Relaxed structures: R-3m TlBiS2(01-12) on Fm-3m CaS(100)

1 cell of TlBiS2(01-12) on 2 of CaS(100), with [2-1-10] along [011]; the film is strained by +4.1% and −2.0% in the plane and −0.7% along its normal. The learned potential PET-MAD placed the film on the substrate, for up to three pairs of terminations. DFT then relaxed up to 6 Å on each side of the interface, with the rest of the substrate held and the rest of the film rigid, and the same atoms of each slab alone.

The interface (7 Bi, 14 Ca, 28 S and 7 Tl atoms), relaxed in r2SCAN+rVV10:
56
Lattice="4.0193 0 0 0 8.0386 0 0 0 56" pbc="T T F"
S 2.013 2.008 6.705
S 2.013 6.027 6.705
Ca 0.003 4.017 6.786
Ca 0.003 8.036 6.786
Ca 2.012 2.009 9.545
Ca 2.012 6.028 9.545
S 0.001 -0.001 9.579
S 0.001 4.019 9.579
Ca 0 0 12.402
S 2.01 2.01 12.402
Ca 0 4.019 12.402
S 2.01 6.029 12.402
S 0 0 15.244
Ca 2.01 2.01 15.244
S 0 4.019 15.244
Ca 2.01 6.029 15.244
Ca 0 0 18.086
S 2.01 2.01 18.086
Ca 0 4.019 18.086
S 2.01 6.029 18.086
S 4.016 0.002 20.936
Ca 2.006 2.002 20.927
S 4.016 4.023 20.903
Ca 2.006 6.043 20.941
Ca 4.013 4.043 23.65
S 2.003 2.057 23.782
S 2.003 5.987 23.821
Ca 4.013 8.021 23.796
S 4.005 0.161 26.553
Tl 1.997 2.304 26.873
Bi 1.994 6.565 27.578
S 4.004 5.08 28.955
S 1.994 0.3 29.489
Tl 1.995 3.279 30.748
Bi 4.003 7.1 30.989
S 1.994 5.915 32.58
S 4.002 1.273 32.679
Bi 1.996 0.144 34.31
Tl 4.003 4.167 34.31
S 4.003 7.048 35.937
S 1.992 2.406 36.036
Bi 4.005 1.277 37.667
Tl 1.993 5.3 37.667
S 1.994 0.142 39.294
S 4.002 3.54 39.394
Bi 1.996 2.41 41.024
Tl 4.003 6.433 41.025
S 4.003 1.275 42.651
S 1.992 4.673 42.751
Bi 4.005 3.647 44.376
Tl 1.998 7.511 44.475
S 4.003 5.763 46.013
S 1.994 2.459 46.148
Bi 2.001 4.509 47.807
Tl 4.011 0.942 47.979
S 4.008 3.485 49.255

The strained slab of R-3m TlBiS2(01-12) alone (7 Bi, 14 S and 7 Tl atoms), relaxed in r2SCAN+rVV10:
28
Lattice="4.0193 0 0 0 8.0386 0 0 0 38.4" pbc="T T F"
S 3.999 7.177 7.643
Tl 3.997 1.61 8.961
Bi 1.989 6.106 9.062
S 1.989 0.116 10.734
S 3.999 4.861 10.854
Tl 1.991 3.088 12.396
Bi 3.999 6.967 12.502
S 1.99 5.935 14.116
S 3.999 1.293 14.216
Bi 1.992 0.164 15.846
Tl 3.999 4.187 15.846
S 4 7.068 17.473
S 1.989 2.426 17.573
Bi 4.002 1.297 19.203
Tl 1.99 5.32 19.204
S 1.99 0.162 20.83
S 3.999 3.56 20.93
Bi 1.992 2.43 22.56
Tl 3.999 6.453 22.561
S 4 1.295 24.187
S 1.989 4.693 24.287
Bi 4.001 3.667 25.912
Tl 1.994 7.531 26.012
S 3.999 5.783 27.549
S 1.991 2.479 27.684
Bi 1.997 4.529 29.343
Tl 4.007 0.963 29.515
S 4.004 3.505 30.791
